Relaxed structures: IrOs on amorphous HfO2

The learned potential PET-MAD made the oxide and the electrode by melting and quenching. DFT then relaxed the atoms toward forces of 0.1 eV/Å.

A periodic stack of oxide and electrode (Hf42Ir43O84Os43), relaxed in r2SCAN:
212
Lattice="10.5 0 0 0 10.5 0 0 0 26.8338" pbc="T T T"
Hf 5.576 0.128 0.046
O 9.019 2.915 0.011
O 0.17 9.946 0.006
Hf 4.193 5.681 0.165
O 7.251 9.237 0.54
Hf 7.084 7.01 0.742
O 1.39 2.218 0.953
O 0.481 7.679 1.098
O 4.777 9.482 1.426
O 0.646 4.662 1.543
O 5.753 5.717 1.503
O 3.514 4.402 1.596
O 9.062 0.596 1.702
O 2.122 9.987 1.739
O 6.182 1.15 1.825
O 3.495 6.999 1.875
O 8.694 6.436 2.021
Hf 0.093 9.494 2.11
Hf 2.043 3.45 2.521
Hf 0.113 6.306 2.505
Hf 7.041 9.759 2.521
O 6.589 7.804 2.651
Hf 3.59 8.85 2.878
O 8.904 8.814 3.039
Hf 4.455 5.655 3.246
O 3.031 1.824 3.34
Hf 5.03 1.758 3.35
Hf 9.157 1.554 3.54
O 5.308 3.731 3.499
O 0.99 7.963 3.56
O 0.278 0.243 3.724
O 0.455 2.909 3.78
O 5.248 10.16 3.819
O 8.129 3.217 3.964
O 2.518 4.971 3.951
Hf 8.04 7.16 3.975
O 7.738 0.367 4.195
O 9.664 5.855 4.311
O 4.312 7.472 4.308
O 6.611 5.871 4.562
O 2.618 9.85 4.566
Hf 1.642 1.202 4.904
Hf 9.698 3.973 5.207
O 5.685 1.885 5.276
Hf 6.356 3.898 5.315
O 7.023 8.396 5.296
Hf 1.277 8.573 5.48
O 9.924 1.757 5.671
O 4.626 5.188 5.652
Hf 6.271 10.377 5.686
O 2.599 2.792 5.863
Hf 5.458 7.226 6.031
Hf 2.656 4.964 6.12
O 9.826 8.728 6.133
O 2.23 7.009 6.225
O 8.096 4.099 6.315
O 0.646 4.698 6.311
O 1.179 10.488 6.533
O 5.041 9.157 6.704
Hf 9.545 0.128 6.914
O 7.588 0.569 7.003
Os 3.05 2.537 7.766
Ir 7.198 4.408 8.112
Ir 9.832 7.658 8.066
Ir 0.184 4.954 8.292
Os 1.884 7.158 8.371
Os 1.836 0.39 8.546
Ir 7.051 7.038 8.529
Os 5.535 9.188 8.787
Os 4.951 3.689 8.923
Ir 4.474 6.669 8.87
Ir 7.175 1.513 9.03
Os 2.619 4.792 9.114
Os 1.01 2.675 9.184
Os 9.069 3.228 9.421
Ir 9.739 0.516 9.519
Os 3.257 9.078 9.466
Os 4.25 1.097 9.632
Ir 9.038 5.997 9.842
Os 8.366 8.744 10.027
Os 0.58 8.774 10.097
Ir 6.611 5.252 10.431
Ir 2.589 6.968 10.811
Os 6.062 7.762 10.871
Os 5.929 2.701 11.01
Ir 6.253 10.385 10.981
Os 2.676 2.915 11.066
Os 4.225 4.968 11.114
Os 2.216 0.249 11.153
Os 0.696 4.718 11.185
Os 8.196 1.576 11.389
Ir 0.223 2.011 11.583
Os 8.587 4.111 11.674
Ir 9.739 7.404 11.895
Ir 4.057 8.978 12.046
Os 9.785 10.047 12.03
Ir 4.287 1.299 12.315
Os 7.636 8.751 12.627
Ir 1.462 8.591 12.695
Ir 7.454 6.083 12.864
Ir 4.889 6.616 12.993
Ir 2.216 5.94 13.221
Os 4.116 3.82 13.312
Os 1.459 3.431 13.411
Os 10.108 5.33 13.428
Os 6.728 3.201 13.468
Ir 7.079 0.655 13.644
Os 0.792 0.818 13.82
Ir 9.396 2.724 13.831
Ir 3.167 10.442 14.16
Ir 5.574 9.044 14.281
Ir 10.111 7.721 14.46
Os 3.321 7.921 14.597
Ir 9.212 10.182 14.685
Ir 4.982 1.644 14.949
Ir 7.678 7.584 15.021
Ir 8.081 4.76 15.108
Os 5.51 4.199 15.445
Os 2.804 4.476 15.384
Ir 1.311 9.326 15.648
Os 0.183 4.215 15.674
Ir 5.317 6.606 15.671
Ir 1.448 6.574 15.805
Ir 2.306 1.86 15.861
Ir 7.422 2.304 16.024
Os 10.132 1.734 16.132
Os 6.942 10.169 16.173
Ir 3.959 10.314 16.634
Ir 9.419 6.295 16.741
Ir 9.145 8.885 16.913
Os 3.466 7.708 17.223
Os 3.931 3.3 17.341
Os 6.925 7.551 17.413
Os 9.015 3.848 17.574
Os 5.836 1.294 17.841
Os 2.678 5.395 17.814
Ir 0.712 0.131 17.909
Ir 8.615 0.862 17.904
Ir 1.056 3.032 17.944
Ir 6.378 4.069 17.89
Ir 0.879 7.901 18.018
Ir 5.386 9.178 18.418
Os 2.951 1.355 18.466
Os 5.121 6.289 18.56
Ir 0.169 5.439 18.804
Os 7.907 5.833 18.78
Os 2.779 9.391 18.937
O 5.92 1.675 19.872
O 8.733 10.473 19.919
Hf 4.753 3.281 19.957
O 5.988 9.01 20.425
O 3.192 1.869 20.591
O 5.157 6.562 20.577
O 7.844 6.555 20.608
Hf 6.945 0.237 20.726
Hf 1.536 3.451 20.706
Hf 0.053 10.457 20.696
O 3.33 4.429 20.844
O 0.899 5.385 20.751
O 2.074 9.72 20.999
O 0.315 1.888 21.227
Hf 9.668 6.119 21.444
O 10.296 8.348 21.542
O 5.824 4.081 21.578
Hf 6.633 7.677 21.777
O 9.086 4.26 21.987
O 7.702 1.55 22.085
Hf 3.523 0.414 22.159
Hf 4.388 5.538 22.168
O 5.434 0.453 22.319
Hf 1.704 8.127 22.38
O 7.528 9.445 22.518
Hf 7.407 3.45 22.589
O 2.665 6.441 22.676
O 10.216 0.159 22.807
O 1.39 3.531 22.794
O 8.345 7.043 23.051
O 3.393 9.073 23.097
O 0.243 6.259 23.24
O 5.333 7.123 23.228
Hf 10.397 2.184 23.394
Hf 9.343 8.887 23.574
O 3.083 1.481 23.699
O 3.804 4.431 23.752
Hf 6.927 0.642 23.894
O 5.941 2.51 24.13
Hf 1.769 5.084 24.105
O 0.905 8.679 24.07
O 8.479 2.264 24.24
O 7.457 4.699 24.157
O 10.273 4.027 24.595
Hf 9.142 5.867 24.678
Hf 4.28 8.212 24.794
O 8.514 10.203 24.85
Hf 4.031 2.809 24.916
O 5.532 9.845 24.965
O 0.435 1.582 25.405
O 9.468 7.762 25.354
O 2.911 6.671 25.481
O 2.341 3.785 25.698
Hf 7.228 3.544 25.791
O 0.554 5.815 25.87
O 2.743 9.214 25.92
Hf 1.008 7.846 25.991
O 7.043 1.365 26.123
O 5.267 4.048 26.193
O 5.44 7.195 26.209
Hf 9.122 0.881 26.411
O 7.971 5.498 26.402
O 3.915 1.304 26.462
Hf 0.434 3.653 26.547
Hf 2.034 0.46 26.785

A periodic stack of oxide and electrode (Hf42Ir43O84Os43), relaxed in r2SCAN:
212
Lattice="10.5 0 0 0 10.5 0 0 0 26.4893" pbc="T T T"
O 0.547 0.632 0.011
O 4.478 0.855 0.084
O 6.398 9.114 0.073
Hf 7.6 0.19 0.306
O 6.952 2.064 0.499
O 0.93 5.567 0.571
O 9.344 8.811 0.675
Hf 2.458 7.144 0.876
O 3.543 8.892 1.089
O 4.537 3.133 1.35
O 2.408 1.044 1.548
O 6.964 6.981 1.539
O 4.18 6.378 1.664
Hf 5.405 8.3 1.701
O 9.428 3.394 1.762
Hf 0.3 1.373 1.865
O 8.638 0.79 1.992
Hf 4.354 1.237 2.131
O 6.013 10.233 2.234
O 6.58 4.574 2.276
Hf 0.208 4.862 2.348
O 1.222 7.175 2.501
Hf 9.936 8.283 2.522
O 9.222 6.299 2.581
Hf 4.466 4.619 2.72
O 1.101 2.985 2.771
Hf 7.742 3.001 2.775
O 0.526 10.193 2.979
O 2.418 5.074 3.193
Hf 7.26 6.231 3.504
O 8.282 8.802 3.452
O 6.104 1.834 3.595
O 3.567 0.188 3.742
O 5.677 7.829 3.722
Hf 7.474 0.077 3.832
O 3.734 2.789 3.849
O 8.709 1.717 4.326
O 8.123 4.391 4.275
O 5.409 5.231 4.415
O 0.263 4.88 4.458
Hf 1.955 3.439 4.565
O 2.847 8.135 4.647
O 0.312 8.201 4.554
Hf 1.643 6.462 4.737
Hf 1.737 9.935 4.657
O 1.23 1.573 5.081
Hf 4.639 1.292 5.194
O 5.942 10.239 5.171
O 8.241 6.856 5.25
Hf 4.675 8.595 5.341
O 2.727 5.008 5.711
O 8.412 10.166 5.801
Hf 9.877 1.325 5.966
Hf 9.001 5.022 6.012
Hf 9.448 8.309 6.078
O 3.421 10.255 6.051
O 0.438 9.996 6.282
O 4.651 2.909 6.371
Hf 5.018 4.925 6.431
O 0.125 6.441 6.41
O 4.588 6.939 6.422
O 9.768 3.205 6.633
O 7.037 5.078 6.83
Os 7.738 10.23 7.712
Os 4.001 10.108 7.986
Ir 3.922 2.279 8.265
Ir 7.202 6.557 8.337
Os 0.112 7.338 8.296
Os 4.053 7.28 8.353
Os 10.401 10.026 8.357
Ir -0.001 2.405 8.617
Os 5.975 8.796 8.899
Os 5.972 0.86 9.133
Os 4.197 4.681 9.15
Ir 2.057 8.675 9.098
Ir 0.022 4.999 9.165
Ir 2.033 0.793 9.5
Os 8.606 8.562 9.514
Os 2.088 3.523 9.7
Os 8.66 0.83 9.782
Os 2.423 6.242 10.036
Ir 8.565 3.381 10.088
Ir 5.432 6.678 10.381
Ir 6.217 4.22 10.467
Ir 4.111 9.857 10.522
Os 8.126 6.166 10.609
Os 4.006 2.077 10.87
Os 10.493 7.041 10.878
Ir 0.11 9.77 10.968
Ir 6.711 9.845 11.169
Ir 0.254 1.943 11.258
Os 6.603 1.952 11.459
Os 10.372 4.482 11.618
Ir 2.274 8.364 11.775
Os 2.263 0.488 12.189
Ir 8.588 8.323 12.191
Ir 2.309 3.75 12.298
Ir 3.849 5.842 12.34
Ir 8.692 0.647 12.467
Ir 5.068 8.236 12.503
Ir 6.512 5.771 12.582
Os 8.342 3.489 12.736
Os 4.8 0.449 12.805
Ir 4.983 3.554 12.836
Os 1.339 6.162 12.82
Os 9.166 6.021 13.388
Ir 0.421 8.567 13.813
Os 6.861 9.754 13.766
Ir 0.473 1.292 13.904
Ir 6.733 1.849 14.032
Ir 3.056 2.026 14.249
Ir 0.355 3.967 14.162
Ir 3.062 7.663 14.15
Ir 6.972 7.351 14.526
Os 7.05 4.461 14.701
Os 2.512 10.066 14.717
Ir 9.043 10.349 14.936
Os 4.801 5.818 15.027
Ir 8.938 2.515 15.323
Ir 0.815 6.341 15.279
Os 5.025 0.391 15.351
Ir 5.081 3.115 15.671
Ir 2.651 4.287 15.678
Ir 9.153 5.122 15.873
Os 9.194 7.82 15.866
Os 4.711 8.415 16.005
Os 0.585 9.562 16.301
Ir 0.829 2.403 16.381
Os 7.051 9.319 16.426
Ir 2.904 6.78 16.673
Ir 7.006 1.409 16.848
Os 3.084 1.109 16.881
Os 6.45 6.728 16.991
Os 9.479 0.739 17.302
Os 6.954 4.118 17.321
Os 0.716 4.872 17.453
Ir 4.512 4.997 17.601
Os 9.262 3.264 17.827
Os 0.449 7.494 17.814
Ir 2.708 9.269 17.831
Os 5.095 10.241 17.952
Os 8.751 6.132 18.093
Os 4.982 2.42 18.171
Os 2.595 3.174 18.159
Ir 8.681 8.73 18.307
Os 4.57 7.593 18.481
Ir 0.499 9.987 18.902
Ir 2.176 6.089 19.033
Ir 6.422 5.666 19.288
Hf 7.684 1.014 19.629
O 6.061 2.298 19.873
O 1.868 2.529 19.856
O 8.911 2.765 19.865
O 7.574 9.506 19.97
Hf 3.106 0.8 20.122
O 4.785 7.68 20.507
O 5.292 4.637 20.703
Hf 8.577 4.716 20.747
O 1.237 0.193 20.809
Hf 0.181 2.186 20.896
Hf 5.726 9.385 20.941
O 2.319 5.588 21.016
O 0.018 4.308 21.062
O 7.287 6.355 21.074
O 4.011 10.143 21.375
O 9.307 0.701 21.541
Hf 4.148 6.041 21.481
O 9.713 7.414 21.514
O 6.565 0.801 21.737
Hf 5.516 2.905 21.769
Hf 0.038 9.289 21.843
O 3.612 2.153 21.868
O 7.473 3.583 21.958
Hf 0.623 6.003 22.113
O 1.618 7.929 22.19
O 0.878 2.233 22.776
Hf 7.974 7.206 22.764
O 6.327 8.586 22.779
O 4.213 4.449 22.893
O 9.102 5.359 22.877
O 8.854 9.189 23.098
Hf 7.9 0.577 23.23
O 4.003 7.049 23.293
Hf 2.666 3.018 23.478
O 1.502 4.805 23.538
O 6.637 5.812 23.734
O 0.726 9.802 23.835
O 8.848 2.265 23.892
O 6.073 2.725 23.897
Hf 7.707 4.041 23.959
Hf 2.291 8.002 24.103
O 0.311 7.039 24.283
Hf 0.188 1.458 24.618
O 6.498 0.204 24.678
O 2.362 1.38 24.722
Hf 4.542 5.499 24.663
Hf 5.574 8.911 24.668
O 3.656 9.384 24.737
O 8.151 7.628 24.943
O 8.977 0.154 25.223
O 3.692 3.682 25.204
Hf 0.322 5.099 25.243
Hf 9.89 8.769 25.214
O 0.5 3.183 25.47
O 8.805 5.009 25.537
O 2.824 6.428 25.452
O 5.441 7.095 25.686
O 6.157 4.545 25.802
Hf 5.309 2.601 25.894
O 1.447 8.6 26.073
Hf 7.248 6.268 26.174
Hf 2.579 0.026 26.261

A periodic stack of oxide and electrode (Hf42Ir43O84Os43), relaxed in r2SCAN:
212
Lattice="10.5 0 0 0 10.5 0 0 0 26.352" pbc="T T T"
O 3.991 8.28 0.106
O 0.781 0.245 0.301
O 5.623 0.435 0.276
Hf 2.47 9.635 0.374
Hf 0.615 4.16 0.474
Hf 5.957 8.901 0.526
O 9.621 5.759 0.811
O 7.009 7.203 0.919
O 6.944 4.603 1.018
O 7.596 1.706 1.331
Hf 9.683 0.781 1.43
O 4.212 5.598 1.384
O 1.653 5.875 1.393
O 9.829 2.946 1.473
O 4.53 2.481 1.613
Hf 0.167 7.461 1.588
O 3.423 0.1 1.889
O 2.046 3.46 1.884
O 1.898 8.55 2.025
O 9.531 9.183 2.01
Hf 5.766 1.024 2.343
Hf 8.054 3.522 2.308
O 6.782 9.791 2.348
Hf 5.889 6.226 2.351
O 4.96 8.039 2.442
O 0.842 0.944 2.702
Hf 2.764 1.848 2.869
Hf 2.831 5.117 3.044
O 10.366 6.962 3.439
Hf 3.447 8.966 3.423
O 6.905 4.85 3.537
O 8.965 0.741 3.606
O 6.765 2.385 3.61
Hf 8.186 9.159 3.613
O 9.293 4.251 3.815
O 7.506 7.302 3.762
O 4.525 0.371 3.971
O 3.896 3.176 4.046
O 4.626 5.626 3.97
O 2.632 6.987 4.016
Hf 0.375 0.417 4.582
O 1.666 4.436 4.604
O 1.766 9.41 4.639
O 1.903 1.726 4.756
Hf 5.662 3.925 4.973
Hf 8.138 5.812 4.951
Hf 0.825 7.6 5.092
O 9.76 9.103 5.088
O 7.052 10.165 5.151
Hf 7.841 1.606 5.301
O 4.423 8.563 5.271
Hf 10.477 3.932 5.468
O 9.842 1.875 5.743
O 7.83 3.788 5.811
O 6.237 5.923 5.823
Hf 4.087 6.63 5.804
O 10.016 5.871 5.864
O 5.869 2.018 5.956
Hf 5.014 10.398 6.047
Hf 2.902 2.916 6.102
O 4.137 4.513 6.222
O 2.186 6.92 6.45
O 3.577 1.122 6.721
O 1.186 3.315 6.966
Os 9.803 8.886 7.259
Os 7.357 9.765 7.288
Os 9.242 1.212 7.845
Os 6.548 6.435 7.773
Os 8.015 3.825 7.918
Os 6.589 1.742 7.966
Ir 9.573 6.206 8.027
Os 1.652 7.842 8.152
Os 3.979 1.503 8.737
Ir 1.137 2.157 8.7
Ir 5.574 4.194 8.691
Os 5.625 8.613 8.667
Ir 4.085 6.368 8.878
Os 0.566 10.078 8.868
Os 8.174 8.053 8.998
Os 3.264 9.448 9.029
Ir 3.073 3.873 9.191
Ir 1.474 5.836 9.501
Ir 7.64 0.21 9.73
Ir 9.8 4.06 9.787
Os 7.597 5.54 9.854
Ir 9.927 1.308 10.432
Os 6.27 2.344 10.36
Os 5.034 0.073 10.73
Os 2.256 0.631 10.687
Ir 9.8 6.581 10.656
Os 1.56 8.453 10.785
Os 4.329 7.921 10.899
Os 9.492 9.181 10.973
Ir 1.404 3.273 11.171
Os 6.829 8.718 11.191
Os 3.959 2.545 11.281
Os 5.722 4.707 11.343
Os 3.38 5.282 11.323
Ir 8.061 3.12 11.917
Os 8.302 0.41 12.429
Ir 7.67 6.03 12.404
Os 10.076 4.772 12.55
Ir 3.333 9.668 12.6
Os 0.686 10.197 12.677
Os 2.734 7.168 12.815
Ir 5.928 1.467 12.899
Ir 10.237 2.161 12.896
Ir 0.274 7.539 12.859
Ir 2.362 1.628 13.137
Ir 5.404 7.998 13.27
Ir 2.005 4.511 13.423
Ir 8.193 8.339 13.378
Ir 6.421 4.03 13.755
Os 4.282 5.588 14.236
Ir 4.119 3.023 14.299
Ir 8.925 3.594 14.618
Os 9.283 6.223 14.594
Ir 6.893 10.211 14.591
Ir 4.361 0.352 14.843
Ir 9.497 0.518 14.784
Ir 6.685 6.438 14.843
Ir 3.263 8.487 14.946
Ir 1.393 6.525 15.029
Os 10.273 8.635 15.11
Ir 1.593 0.064 15.244
Os 0.845 2.59 15.183
Ir 6.352 2.061 15.609
Os 2.538 4.422 15.984
Os 5.508 8.487 16.194
Os 5.643 4.596 16.324
Ir 8.06 8.208 16.288
Os 3.986 2.335 16.733
Os 10.423 4.42 16.729
Os 3.811 6.579 16.71
Ir 8.025 5.384 16.806
Os 7.967 0.369 16.893
Os 10.176 6.921 16.981
Ir 1.801 8.378 17.034
Os 10.427 1.044 17.091
Ir 8.452 2.833 17.146
Ir 5.239 0.309 17.529
Ir 2.617 0.373 17.594
Ir 1.699 2.845 17.829
Ir 9.746 9.299 18.028
Ir 1.686 5.742 18.098
Os 6.089 2.638 18.163
Os 4.005 4.382 18.229
Ir 5.87 6.483 18.19
Os 4.125 8.702 18.25
Ir 6.895 9.058 18.379
O 0.554 9.678 19.662
O 1.291 2.29 19.949
O 7.087 5.943 19.905
O 6.734 2.389 20.121
O 9.66 4.178 20.148
O 1.778 6.194 20.237
O 3.139 8.338 20.221
Hf 1.053 4.207 20.347
O 3.504 4.279 20.274
Hf 3.926 6.4 20.364
Hf 7.788 4.195 20.585
O 9.44 7.66 20.61
O 6.762 9.814 20.641
Hf 7.509 7.745 20.713
Hf 0.869 7.978 20.703
Hf 4.668 9.69 20.86
Hf 0.934 0.633 21.041
O 3.3 0.754 21.047
Hf 4.745 2.77 20.985
O 5.349 7.604 21.303
O 9.496 0.633 21.448
Hf 7.582 0.949 21.746
O 5.908 4.201 21.813
O 1.493 9.337 22.088
O 5.427 1.212 22.193
O 8.032 2.806 22.328
O 8.376 5.327 22.329
O 0.963 4.439 22.433
O 3.857 5.914 22.368
O 3.55 3.045 22.738
O 0.533 7.064 22.691
O 7.304 8.048 22.722
O 4.329 9.392 22.893
O 1.435 1.35 22.955
Hf 3.47 0.881 23.235
Hf 5.164 7.53 23.366
Hf 7.046 4.154 23.504
Hf 2.716 4.72 23.461
Hf 10.016 5.524 23.537
O 7.578 0.299 23.699
Hf 1.352 8.419 23.919
O 10.172 9.583 24.214
O 3.142 7.186 24.27
Hf 8.219 8.873 24.292
O 6.322 5.803 24.473
O 2.308 10.138 24.663
Hf 0.526 1.028 24.768
O 8.744 4.406 24.8
O 9.057 7.047 24.754
O 6.153 8.434 24.913
O 6.334 2.856 25.015
O 1.155 5.389 24.989
O 3.762 1.71 25.068
O 3.641 4.656 25.328
O 1.08 2.802 25.493
Hf 7.32 1.087 25.579
O 9.261 1.413 25.708
Hf 7.882 5.867 25.983
O 1.316 7.955 26.034
Hf 4.615 3.068 26.057
Hf 2.963 6.495 26.191
O 7.888 9.691 26.165

A periodic stack of oxide and electrode (Hf42Ir43O84Os43), relaxed in r2SCAN:
212
Lattice="10.5 0 0 0 10.5 0 0 0 26.6284" pbc="T T T"
O 9.511 0.202 0.123
Hf 5.453 4.447 0.121
O 4.685 0.43 0.165
Hf 3.012 7.131 0.172
Hf 3.112 1.975 0.318
Hf 7.284 7.209 0.577
O 1.167 1.393 0.671
O 8.96 5.92 0.893
O 8.926 2.791 0.96
O 7.144 10.241 0.959
O 1.258 6.457 1.206
O 3.041 8.898 1.343
Hf 7.094 1.85 1.484
O 5.211 2.873 1.507
O 3.838 5.715 1.488
O 5.532 7.816 1.58
O 6.605 5.411 1.695
O 2.732 3.421 1.796
O 0.603 9.439 1.802
Hf 4.982 9.81 1.762
Hf 9.106 9.628 1.959
Hf 8.816 4.449 2.195
O 3.317 0.901 2.278
O 8.007 7.984 2.5
O 0.241 3.908 2.554
Hf 1.958 5.191 2.574
O 8.577 0.812 2.855
O 7.414 3.196 2.942
O 5.816 0.852 2.958
Hf 5.201 6.128 2.978
Hf 2.126 9.941 3.079
Hf 4.102 2.675 3.232
O 4.233 9.422 3.723
O 1.035 0.963 3.845
O 3.271 6.362 3.929
O 5.339 4.329 4.026
O 8.42 5.385 4.081
Hf 0.684 2.818 4.207
O 2.572 3.777 4.24
O 9.573 9.267 4.152
O 0.783 5.663 4.253
O 5.848 7.331 4.488
Hf 7.843 7.942 4.481
O 9.284 2.756 4.781
Hf 8.784 0.698 4.869
Hf 7.125 3.696 4.905
O 2.001 8.803 4.871
Hf 5.489 0.398 4.966
O 4.129 1.76 4.982
O 7.262 9.719 5.101
O 7.015 1.737 5.32
Hf 3.949 7.99 5.293
Hf 2.365 5.276 5.699
Hf 9.76 5.463 5.766
O 9.156 7.397 5.886
O 0.759 3.904 6.046
Hf 0.276 8.744 5.974
O 10.281 0.247 6.217
O 4.635 9.581 6.257
O 3.938 6.296 6.427
O 1.004 6.639 6.437
O 7.911 4.724 6.467
Os 0.664 0.944 8.037
Os 0.745 3.675 8.045
Os 6.864 4.255 8.134
Ir 5.131 6.923 8.099
Os 5.024 9.686 8.165
Ir 5.066 2.494 8.257
Os 0.601 6.297 8.417
Ir 8.639 2.379 8.571
Ir 0.666 8.905 8.575
Ir 2.81 10.225 8.986
Os 6.801 0.578 9.09
Ir 2.736 7.476 9.14
Os 2.564 2.345 9.174
Os 6.881 8.432 9.315
Ir 9.239 10.459 9.413
Ir 9.495 4.684 9.658
Os 2.268 4.897 9.722
Ir 9.314 7.497 9.726
Ir 4.803 4.703 9.823
Os 7.165 5.963 9.933
Os 0.073 2.257 10.161
Ir 6.636 2.88 10.325
Ir 4.567 1.215 10.46
Ir 4.911 7.279 10.576
Os 1.145 6.809 11.16
Os 5.684 9.576 11.211
Ir 0.243 9.362 11.291
Os 2.028 0.876 11.353
Ir 2.867 8.948 11.358
Ir 7.869 0.833 11.571
Ir 3.28 3.219 11.566
Os 8.704 3.331 11.818
Os 0.677 4.377 11.802
Ir 8.964 6.011 11.926
Ir 8.214 8.736 11.852
Os 3.584 5.661 12.271
Os 6.178 5.882 12.281
Ir 10.267 1.318 12.549
Os 5.76 1.957 12.594
Os 4.693 7.996 13.05
Ir 3.976 0.145 13.181
Os 10.219 7.805 13.408
Os 2.199 7.38 13.498
Os 6.629 10.222 13.542
Os 1.953 2.278 13.55
Os 5.176 4.029 13.588
Os 1.457 9.991 13.551
Ir 10.099 3.464 14.013
Ir 7.673 4.607 13.954
Ir 7.7 7.219 13.952
Ir 9.18 10.022 14.085
Ir 7.893 1.952 14.261
Os 1.649 5.007 14.315
Ir 9.715 5.856 15.102
Ir 3.91 6.291 15.093
Os 5.378 1.312 15.2
Os 3.251 8.957 15.232
Ir 5.789 8.415 15.33
Ir 3.525 3.545 15.413
Os 2.864 0.985 15.503
Os 1.5 7.096 15.95
Os 6.213 3.602 16.004
Os 6.496 6.063 16.045
Os 9.14 8.246 16.018
Ir 0.736 9.681 16.032
Os 7.438 10.266 16.027
Ir 1 2.842 16.131
Ir 8.819 3.573 16.41
Ir 9.566 1.054 16.685
Ir 5.036 10.139 17.242
Ir 0.479 5.108 17.278
Os 4.442 2.192 17.441
Os 7.055 1.701 17.498
Ir 4.363 4.822 17.537
Os 4.579 7.398 17.454
Os 8.631 6.018 17.58
Ir 7.102 8.116 17.575
Ir 1.516 0.943 17.78
Ir 2.565 8.956 17.805
Os 0.092 7.787 17.979
Ir 2.329 3.452 18.281
Os 10.284 2.798 18.446
Os 2.413 6.421 18.388
Os 6.396 5.936 18.67
Ir 7.959 3.737 18.907
Ir 3.586 0.501 19.189
O 10.449 8.836 19.716
Hf 0.538 0.203 20.266
Hf 7.156 1.259 20.441
O 0.326 2.322 20.391
O 1.69 5.806 20.407
O 5.76 5.723 20.608
Hf 10.389 6.935 20.595
O 5.049 1.236 20.652
O 7.13 3.324 20.742
O 8.99 0.506 20.859
Hf 3.795 6.116 20.895
O 3.911 8.037 20.938
O 3.33 4.007 21.013
O 6.476 9.718 21.018
O 2.581 0.357 21.077
O 8.414 7.215 21.155
Hf 1.234 3.861 21.339
O 9.778 5.063 21.488
Hf 7.548 5.217 21.527
Hf 4.405 9.757 21.614
Hf 4.282 2.556 21.969
O 0.829 7.741 22.084
O 0.465 0.041 22.287
Hf 7.389 8.527 22.288
O 7.333 1.558 22.541
Hf 9.339 1.058 22.93
O 2.458 2.63 22.895
O 10.349 2.838 22.938
O 6.732 6.647 22.916
O 1.401 4.998 23.11
O 3.634 6.342 23.098
O 4.238 0.8 23.206
O 5.221 3.593 23.315
O 5.493 8.855 23.268
O 2.807 9.221 23.336
Hf 2.027 0.617 23.395
O 7.895 4.251 23.353
Hf 9.857 4.716 23.65
O 8.488 9.623 23.591
Hf 1.822 7.362 23.665
Hf 6.822 2.61 24.231
O 10.101 6.673 24.223
Hf 5.417 6.952 24.408
Hf 2.863 4.319 24.522
O 0.372 0.647 24.688
O 8.667 1.761 24.822
O 6.372 0.639 24.893
Hf 4.621 10.074 24.865
O 2.717 0.357 25.416
O 1.883 5.932 25.408
O 4.026 8.172 25.422
O 4.236 5.627 25.544
Hf 7.939 10.01 25.535
O 1.718 3.079 25.588
O 10.007 4.417 25.628
O 6.578 8.463 25.582
O 4.188 3.15 25.695
O 1.29 8.21 25.683
O 6.637 5.916 25.767
Hf 10.257 2.376 26.088
O 6.811 3.084 26.224
Hf 10.395 6.521 26.192
Hf 0.978 10.076 26.415
O 9.012 8.254 26.59
